Relaxed structures from a DFT study of gaseous WO2(NH2)2; name: diamidodioxotungsten

They can include metastable forms and fragments. An ion may have rearranged or come apart. Learned potentials proposed many of the starting structures.

The neutral form of WO2(NH2)2 (4 H, 2 N, 2 O and 1 W atoms, singlet), relaxed in ωB97X-D3(BJ):
9
pbc="F F F"
W 0.498 0.389 0.005
O 2.106 -0.159 -0.16
O 0.362 2.081 0.182
N -0.254 -0.442 1.599
H 0.093 -1.299 1.999
H -0.926 0.007 2.201
N -0.472 -0.124 -1.605
H -1.215 0.425 -2.01
H -0.192 -0.879 -2.211

The cation of WO2(NH2)2 (4 H, 2 N, 2 O and 1 W atoms, charge +1, doublet), relaxed in ωB97X-D3(BJ):
9
pbc="F F F"
W 0.559 0.419 0.096
O 2.149 -0.105 -0.133
O 0.437 2.101 0.2
N -0.27 -0.452 1.594
H 0.079 -1.31 2.013
H -0.939 -0.002 2.212
N -0.491 -0.127 -1.665
H -1.279 0.397 -2.055
H -0.246 -0.922 -2.262

The anion of WO2(NH2)2 (4 H, 2 N, 2 O and 1 W atoms, charge -1, doublet), relaxed in ωB97X-D3(BJ):
9
pbc="F F F"
W 0.881 0.392 -0.025
O 2.344 -0.558 0.091
O 1.149 2.112 -0.186
N -0.534 -0.077 1.36
H -1.183 -0.834 1.184
H -0.363 -0.001 2.351
N -0.477 -0.373 -1.333
H -0.353 -0.313 -2.332
H -1.464 -0.347 -1.11
